Relaxed structures: amorphous Si78B10Al7Ti5 oxide

A learned potential made each cell by melting and quenching, and DFT then relaxed it at 0 K.

A cell of the glass, with its volume free (Al2B4O67Si27Ti2), relaxed in r2SCAN+rVV10:
102
Lattice="11.2798 0 0 0 11.2798 0 0 0 11.2798" pbc="T T T"
Si 8.914 0.01 0.208
O 5.603 6.326 0.285
O 1.514 10.466 0.462
O 7.191 4.446 0.713
Si 2.956 11.048 0.837
O 9.87 6.807 1.186
O 5.794 8.72 1.177
O 2.892 1.134 1.703
O 5.923 0.058 1.834
O 3.662 9.982 1.829
O 8.759 11.161 1.798
Si 5.246 9.879 2.13
Ti 6.687 4.376 2.477
O 4.902 4.777 2.514
O 6.586 2.59 2.694
Si 9.637 6.667 2.757
O 8.338 5.658 3.002
Si 6.126 1.073 3.105
O 2.296 5.572 3.184
Si 8.892 0.381 3.341
Si 3.129 1.494 3.272
O 2.972 3.09 3.336
O 9.295 1.97 3.381
Si 3.547 4.572 3.433
O 11.014 6.108 3.436
O 9.276 8.12 3.503
O 5.525 9.529 3.678
O 4.65 1.137 3.8
O 7.364 0.406 3.95
O 1.995 0.794 4.177
O 10.1 11.038 4.215
Si 1.087 5.813 4.266
O 5.502 7.085 4.506
O 6.656 4.771 4.611
O 9.612 4.173 4.684
O 1.105 9.565 4.694
Si 9.652 2.606 4.805
Al 8.344 5.298 4.848
B 8.921 8.02 4.838
Si 5.123 8.607 4.927
O 4.046 4.867 4.962
Ti 0.55 11.256 4.955
Si 5.418 5.644 5.242
O 1.471 7.044 5.231
O 3.555 8.697 5.197
O 11.179 2.2 5.321
O 1.077 4.533 5.289
O 8.882 6.809 5.41
Si 1.995 8.519 5.551
O 8.505 9.064 5.677
O 8.714 2.326 6.146
Si 0.49 3.435 6.296
O 5.969 9.023 6.255
O 5.582 5.914 6.818
O 0.781 11.206 6.767
O 8.095 4.853 6.908
Si 7.436 8.722 6.862
O 1.847 8.847 7.137
Si 8.975 3.511 7.25
O 10.521 3.99 7.195
O 1.411 2.773 7.449
O 7.478 7.259 7.647
Si 6.772 5.361 7.785
Si 1.62 10.296 7.829
O 6.149 3.807 7.986
O 3.055 10.997 8.189
O 3.564 4.172 8.279
O 7.679 9.529 8.316
O 1.637 5.585 8.351
O 8.617 0.41 8.582
B 2.988 5.363 8.579
O 8.646 3.04 8.756
O 4.603 1.792 8.886
Si 4.873 3.387 8.861
Si 0.952 2.502 9.004
O 10.852 1.661 9.052
B 8.031 10.605 9.14
O 0.803 10.1 9.198
O 3.665 6.307 9.33
Si 3.431 0.771 9.364
Si 9.277 1.689 9.375
O 6.966 5.737 9.437
Al 7.413 7.769 9.358
O 2.106 1.636 9.708
Si 0.85 5.401 9.788
O 0.737 3.801 9.945
O 5.873 8.306 9.873
O 10.68 6.046 10.004
O 8.816 7.824 10.304
O 5.19 3.938 10.367
B 3.005 6.77 10.468
O 7.846 10.492 10.503
O 3.813 0.009 10.747
Si 0.393 9.906 10.741
Si 6.25 5.065 10.83
O 8.893 1.557 10.949
O 1.863 6.122 10.864
Si 10.155 7.275 10.95
O 0.076 8.357 11.006
O 10.347 10.741 11.051
O 3.552 7.805 11.171
Si 5.19 7.859 11.23

A cell of the glass, with its volume free (Al3B3O65Si27Ti), relaxed in r2SCAN+rVV10:
99
Lattice="11.1558 0 0 0 11.1558 0 0 0 11.1558" pbc="T T T"
Si 1.17 7.385 0.165
O 5.376 3.048 0.35
O 9.95 10.571 0.414
O 8.48 4.208 0.506
O 1.693 11.056 0.503
Si 2.42 1.418 0.756
O 3.543 4.964 0.806
O 7.404 9.801 0.905
O 1.125 2.318 1.024
O 0.773 8.708 1.028
O 6.232 5.391 1.161
Si 5 4.347 1.25
O 1.268 6.21 1.253
Si 8.886 10.071 1.489
Si 7.799 5.153 1.64
O 8.495 6.625 1.713
Si 1.67 9.84 1.661
O 3.407 1.501 2.04
Si 2.421 5.362 1.963
O 3.129 9.247 1.984
O 9.366 8.755 2.302
Si 0.603 2.946 2.456
O 10.213 3.255 2.462
B 9.272 7.41 2.51
O 8.651 0.088 2.629
O 1.656 4.151 2.688
O 4.727 4.046 2.827
O 1.067 10.511 2.985
O 7.839 4.419 3.069
O 3.235 6.088 3.187
O 4.737 10.84 3.241
Si 4.2 1.188 3.424
Si 3.954 9.445 3.377
O 10.01 6.861 3.544
O 4.982 8.269 3.635
O 0.836 1.921 3.682
Al 9.099 3.468 3.764
O 5.533 2.01 3.852
Si 4.255 5.076 3.997
Si 8.351 0.204 4.182
O 8.174 1.917 4.452
Si 1.341 9.999 4.523
O 2.902 9.561 4.606
O 3.191 1.359 4.665
O 5.535 5.8 4.665
O 0.492 8.682 4.685
O 7.493 8.322 4.765
O 6.871 0.027 4.892
Si 10.73 7.389 4.894
Si 1.616 1.57 5.029
Si 6.557 1.626 5.018
Ti 5.875 7.549 5.005
O 9.276 10.339 5.017
O 9.965 3.784 5.215
O 3.458 4.303 5.157
O 1.06 0.105 5.506
O 0.481 6.225 5.526
Si 8.555 9.037 5.754
O 9.655 7.888 6.01
O 1.515 2.762 6.113
O 6.129 2.165 6.458
Si 2.68 3.841 6.492
O 5.22 7.932 6.645
Si 9.706 3.837 6.782
O 8.183 4.4 6.939
Si 0.649 5.93 7.119
O 7.856 9.581 7.085
O 2.069 5.131 7.269
O 3.721 2.997 7.393
O 9.859 2.387 7.504
O 10.649 4.903 7.582
O 6.897 6.615 7.646
Si 5.285 2.839 7.702
B 5.669 7.266 7.769
O 0.515 7.359 7.885
O 5.835 4.309 8.008
Si 7.255 5.082 8.053
Si 8.337 9.898 8.594
O 8.898 0.253 8.702
O 4.944 7.209 8.895
O 9.409 8.706 8.908
Si 9.679 1.674 8.957
O 5.449 1.933 9.026
Si 10.962 8.234 9.08
O 0.601 9.589 9.44
O 7.919 4.937 9.515
O 7.006 9.819 9.496
O 11.052 1.256 9.682
O 8.776 2.702 9.854
Al 4.178 7.915 10.207
B 8.409 3.937 10.335
O 11.073 7.174 10.332
Al 0.108 10.895 10.479
O 3.358 1.644 10.626
Si 5 1.772 10.569
O 2.581 7.566 10.582
Si 6.297 10.082 10.93
O 5.04 9.093 11.045
O 5.743 0.452 11.11

A cell of the glass, with its volume free (Al2B4O67Si27Ti2), relaxed in r2SCAN+rVV10:
102
Lattice="11.2514 0 0 0 11.2514 0 0 0 11.2514" pbc="T T T"
O 8.442 10.288 0.098
O 10.366 3.027 0.333
O 6.889 3.478 0.259
O 3.952 6.366 0.318
Si 9.911 9.638 0.334
B 5.208 9.286 0.407
O 7.063 6.151 0.486
B 7.747 0.127 0.599
O 4.158 2.893 0.606
O 6.335 0.088 0.727
O 9.779 8.055 0.773
Al 8.731 2.89 0.924
O 6.369 8.763 0.916
O 8.4 1.225 0.974
O 1.601 2.101 1.064
O 1.496 8.515 1.186
Si 2.573 9.79 1.225
Si 5.587 3.301 1.296
O 4.136 9.427 1.257
Si 3.091 2.158 1.642
O 10.694 10.319 1.602
Ti 6.806 7.322 1.835
O 3.888 0.727 1.885
Si 4.242 5.966 1.862
O 5.29 4.708 1.974
Si 5.526 0.605 2.053
O 8.515 4.045 2.191
O 6 2.147 2.348
O 10.424 5.853 2.293
Si 9.875 7.384 2.275
Si 0.562 9.341 2.303
O 2.829 5.535 2.543
O 5.154 7.087 2.597
O 1.863 10.289 2.678
O 8.349 7.437 2.851
O 3.087 2.967 3.066
Si 9.723 4.604 3.075
O 10.942 8.279 3.168
O 5.985 10.873 3.225
O 10.659 3.286 3.407
Si 2.918 4.426 3.748
O 8.565 2.018 4.519
O 9.307 5.159 4.539
O 10.963 0.848 4.587
Si 10.19 2.283 4.58
O 4.199 4.986 4.595
O 1.669 4.384 4.785
Si 6.147 10.552 4.79
O 7.273 9.393 5.012
O 4.733 9.98 5.307
O 6.534 0.665 5.554
O 9.734 10.006 5.559
Si 7.482 1.948 5.745
O 7.133 5.602 5.848
Si 8.72 5.86 5.84
O 4.823 7.391 5.823
O 6.573 3.269 5.886
O 9.053 7.474 5.86
Si 10.902 11.076 5.854
Si 4.265 5.881 5.965
Si 8.529 9.032 5.963
O 10.445 2.926 6.059
O 1.033 10.29 6.059
B 6.334 4.554 6.229
Si 1.478 5.098 6.232
O 0.223 6.093 6.263
Si 4.465 8.855 6.427
O 2.773 6.032 6.52
O 5.191 4.925 6.902
O 2.967 8.905 6.971
O 8.302 1.815 7.135
O 10.613 0.625 7.249
O 9.272 5.36 7.284
Si 9.898 2.081 7.362
Si 1.57 9.537 7.387
O 1.481 4.068 7.51
O 8.129 9.23 7.519
O 5.406 9.231 7.688
Ti 10.748 6.927 7.757
O 0.58 8.317 7.803
B 8.188 8.298 8.534
O 10.106 2.941 8.676
O 9.334 7.597 8.717
O 1.617 10.526 8.659
Al 9.622 4.582 8.825
O 11.247 5.514 9.05
Si 1.429 4.59 9.051
O 4.56 7.249 9.133
Si 5.553 8.529 9.121
O 7.094 8.044 9.312
O 2.775 5.41 9.408
O 8.261 4.786 9.825
O 5.474 4.973 9.957
Si 4.164 5.961 10.01
Si 0.945 10.803 10.107
O 1.287 3.471 10.16
O 0.359 1.042 10.26
O 5.067 9.495 10.315
O 10.916 9.8 10.315
Si 6.937 4.957 10.665
Si 0.514 2.408 11.111
O 2.169 10.664 11.175

A cell of the glass, with its volume free (Al3B3O67Si27Ti2), relaxed in r2SCAN+rVV10:
102
Lattice="11.3351 0 0 0 11.3351 0 0 0 11.3351" pbc="T T T"
O 4.654 6.404 0.143
Si 10.403 3.624 0.204
O 5.858 1.09 0.456
O 4.886 3.62 0.485
Si 1.173 9.966 0.609
O 0.876 0.238 0.74
Si 8.333 6.136 0.716
B 1.923 1.133 0.817
O 9.455 4.817 0.881
O 9.184 7.481 0.852
O 11.165 9.126 0.859
Si 5.955 10.908 1.034
Si 5.848 2.534 1.208
Ti 3.963 5.103 1.188
O 10.628 2.601 1.445
O 4.584 10.25 1.612
O 1.853 2.216 1.67
O 7.322 3.032 1.655
O 2.293 9.634 1.695
O 2.478 6.118 1.761
B 3.614 9.299 1.819
O 7.51 5.775 2.029
O 3.868 8.038 2.247
O 7.034 10.927 2.242
Al 8.269 4.253 2.438
O 5.079 2.189 2.612
Si 0.461 2.291 2.556
B 2.9 7.086 2.62
O 4.585 5.019 2.88
O 0.416 0.877 3.367
O 0.357 3.45 3.678
Si 7.243 11.136 3.819
O 9.189 4.166 3.883
O 2.535 7.079 3.951
Si 5.703 2.212 4.077
O 7.059 1.39 4.244
O 8.772 10.818 4.204
O 2.556 10.831 4.359
Si 4.62 4.757 4.47
O 5.998 10.415 4.592
Si 1.261 0.374 4.686
Si 10.435 3.611 4.742
O 5.87 3.705 4.703
O 4.416 1.398 4.795
Al 4.202 10.747 4.87
O 3.361 3.859 5.052
O 4.269 8.847 5.069
O 4.673 6.187 5.203
Si 3.535 7.385 5.187
O 10.017 2.119 5.297
Ti 9.761 0.332 5.483
O 1.835 1.716 5.464
Si 3.287 2.356 5.63
O 0.125 11.003 5.606
O 10.982 4.537 5.985
Al 5.672 9.238 6.195
O 7.276 8.658 6.276
O 2.768 7.326 6.61
O 4.686 10.877 6.65
O 8.683 11.303 6.898
O 3.911 2.133 7.099
O 6.402 1.272 7.539
Si 11.192 5.094 7.499
O 5.053 8.268 7.53
Si 4.844 0.874 7.602
O 0.039 6.696 7.614
O 9.39 8.302 7.645
Si 7.797 8.108 7.677
Si 3.521 8.074 7.862
Si 7.919 0.892 7.979
O 8.828 2.219 8.01
O 7.478 6.549 8.03
O 2.832 9.509 8.092
O 1.163 4.508 8.289
O 0.271 9.354 8.297
O 9.902 4.635 8.37
Si 10.755 7.979 8.382
O 7.259 8.991 8.937
O 1.654 0.288 8.992
Si 8.927 3.497 8.956
Si 1.585 10.004 8.952
O 4.285 0.687 9.11
O 7.443 4.103 9.08
O 5.313 5.548 9.14
Si 6.93 5.626 9.226
O 3.276 7.238 9.227
O 7.826 0.192 9.425
O 2.371 2.658 9.535
Si 2.848 1.144 9.71
Si 1.678 4.076 9.759
Si 4.066 6.089 9.996
O 10.581 7.642 9.978
Si 7.673 10.048 10.062
O 9.5 2.977 10.382
O 2.885 4.998 10.387
O 1.736 9.538 10.494
O 7.54 6.138 10.651
O 9.103 9.697 10.723
O 0.482 4.091 10.88
O 6.506 9.991 11.171
O 2.984 0.946 11.318
Si 10.02 8.488 11.257

A cell of the glass, with its volume free (Al2B4O67Si27Ti2), relaxed in r2SCAN+rVV10:
102
Lattice="11.5585 0 0 0 11.5585 0 0 0 11.5585" pbc="T T T"
Ti 6.6 8.269 0.101
O 1.252 9.882 0.181
O 2.115 4.279 0.413
O 2.63 7.656 0.619
O 7.024 4.38 0.685
O 0.116 0.873 1.12
O 6.037 6.864 1.218
Si 2.014 8.963 1.283
O 10.382 7.421 1.35
O 6.638 9.478 1.487
Si 6.137 5.359 1.67
O 4.625 4.718 1.782
O 3.194 9.929 1.816
Si 1.472 4.431 1.906
O 7.428 0.323 2.121
O 0.297 3.343 2.05
O 9.612 2.027 2.197
O 0.783 5.858 2.239
Si 11.228 1.885 2.296
O 0.97 8.498 2.439
Si 11.512 7.225 2.476
Si 6.652 10.547 2.688
Si 8.284 1.453 2.914
B 4.022 4.125 2.869
O 2.662 4.079 2.954
O 6.789 5.16 3.16
Si 3.562 10.588 3.236
O 5.148 10.869 3.227
O 7.242 2.603 3.299
O 2.76 0.437 3.44
O 0.241 1.292 3.704
O 4.801 3.532 3.847
Si 6.398 3.795 3.938
O 10.682 7.314 3.872
O 7.477 10.116 4.045
O 8.865 0.789 4.267
O 2.985 9.555 4.351
O 10.059 9.964 4.372
Si 1.595 0.871 4.491
Si 8.745 10.828 4.779
Si 10.566 8.529 4.942
O 2.12 2.13 5.358
O 4.376 6.095 5.438
O 6.893 3.911 5.498
O 0.516 8.715 5.475
Si 1.857 9.622 5.525
O 1.352 11.183 5.516
O 9.41 8.163 6.037
O 9.56 4.581 6.169
Si 7.914 4.796 6.3
O 7.541 6.326 6.421
O 8.625 11.032 6.373
B 4.651 6.083 6.632
Si 2.211 2.733 6.832
O 2.628 9.063 6.805
O 1.279 4.066 6.908
Si 8.348 7.587 7.107
O 3.718 3.17 7.289
B 9.646 4.147 7.465
O 7.205 8.54 7.701
O 8.227 4.01 7.849
O 1.722 1.623 7.936
O 4.982 6.036 7.88
Si 8.198 11.446 7.862
O 0.291 6.273 8.114
O 6.656 11.066 8.102
O 8.362 1.478 8.24
Si 0.569 4.682 8.21
O 10.631 3.965 8.318
O 9.276 6.914 8.259
Si 3.107 9.293 8.311
O 4.725 9.376 8.305
O 6.029 2.77 8.408
Si 4.452 2.596 8.622
Si 6.286 9.565 8.636
O 11.071 8.824 8.695
O 4.124 1.029 8.786
Si 7.566 2.749 8.819
Si 10.769 7.234 8.848
O 9.087 10.549 8.842
O 2.384 10.677 8.752
Si 2.547 0.679 8.989
O 2.605 8.166 9.312
O 1.39 4.276 9.519
Al 5.184 6.029 9.588
Si 10.373 9.998 9.612
O 11.277 11.301 9.883
O 3.842 3.301 9.968
O 6.477 5.026 10.013
O 3.498 5.722 10.241
O 6.698 9.443 10.184
O 7.813 3.127 10.362
O 10.663 6.849 10.416
O 2.102 1.016 10.514
Si 2.685 4.334 10.482
O 5.115 7.542 10.473
Al 3.354 7.458 10.669
B 7.094 4.221 10.901
O 9.987 9.314 11.032
Ti 0.815 -0.001 11.29
O 8.214 7.452 11.399
Si 9.789 7.753 11.469

A cell of the glass, with its volume free (Al3B3O65Si27Ti), relaxed in r2SCAN+rVV10:
99
Lattice="11.1061 0 0 0 11.1061 0 0 0 11.1061" pbc="T T T"
Si 8.935 2.739 0.12
O 10.181 10.796 0.307
O 10.09 3.827 0.545
O 0.271 6.209 0.974
O 1.475 10.286 1.121
O 7.945 7.553 1.214
O 8.754 1.576 1.255
O 5.069 5.367 1.292
O 5.762 11.006 1.326
Si 9.371 0.13 1.631
O 2.608 5.436 2.05
O 8.283 10.075 2.052
O 3.68 9.732 2.155
Si 1.099 5.968 2.334
Si 7.795 8.578 2.43
Si 2.372 10.688 2.372
O 2.873 1.135 2.47
Si 4.086 4.998 2.522
Si 5.187 10.12 2.537
O 6.08 8.7 2.693
O 10.399 0.266 2.862
O 4.082 3.432 2.885
O 0.263 4.812 3.077
O 1.277 7.284 3.262
Si 3.154 2.296 3.59
O 4.711 5.891 3.731
O 1.582 10.391 3.747
O 8.37 7.919 3.761
O 5.208 10.67 4.025
O 1.794 2.955 4.135
Si 0.015 10.634 4.121
Ti 4.972 7.608 4.162
O 3.284 8.109 4.266
Si 0.498 3.898 4.375
B 2 7.602 4.395
O 10.508 9.195 4.395
O 10.299 2.996 4.601
O 3.95 1.668 4.846
Si 9.33 8.294 5.08
O 10.99 0.566 5.34
O 8.431 1.28 5.32
Si 4.628 0.296 5.371
Si 9.96 1.782 5.602
O 0.734 4.878 5.629
O 10.074 6.909 5.579
O 1.564 7.362 5.652
O 5.73 7.891 5.704
O 6.542 2.944 6.024
O 8.5 9.106 6.131
O 3.542 10.51 6.145
Si 0.368 6.37 6.18
O 5.939 0.498 6.266
O 5.815 5.46 6.32
Si 7.2 1.495 6.364
Si 5.981 4.044 7.044
Si 6.141 6.911 6.998
O 10.141 2.278 7.146
O 1.122 10.064 7.217
O 7.637 7.033 7.47
Si 2.682 10.364 7.523
O 4.495 3.618 7.638
O 7.838 1.42 7.842
O 0.488 6.187 7.782
Al 8.363 8.594 7.899
O 10.141 8.554 8.036
O 5.124 7.181 8.206
O 7.116 9.897 8.167
O 2.812 0.715 8.279
O 7.013 4.156 8.268
Si 11.037 9.808 8.312
O 10.09 0.03 8.446
Si 9.379 1.466 8.354
O 3.257 9.243 8.485
O 2.527 5.23 8.578
B 1.159 5.471 8.716
Si 3.644 4.122 8.903
B 6.578 10.353 9.233
Al 4.426 8.317 9.269
O 2.977 2.908 9.711
Si 2.723 1.32 9.764
O 9.446 2.172 9.792
O 0.515 4.985 9.817
O 8.146 8.345 9.785
O 0.721 9.678 9.753
O 6.599 0.465 9.95
Al 6.791 4.43 9.897
O 4.846 4.729 9.942
O 5.469 9.637 10.021
O 1.291 1.043 10.467
O 9.235 6.009 10.55
O 6.694 6.144 10.55
O 3.919 0.681 10.699
O 4.184 7.335 10.724
Si 8.099 7.14 10.754
Si 0.615 10.733 10.946
Si 5.342 11.094 10.874
Si 10.582 5.245 11.026
Si 5.058 6.055 10.958
O 7.503 3.451 11.067
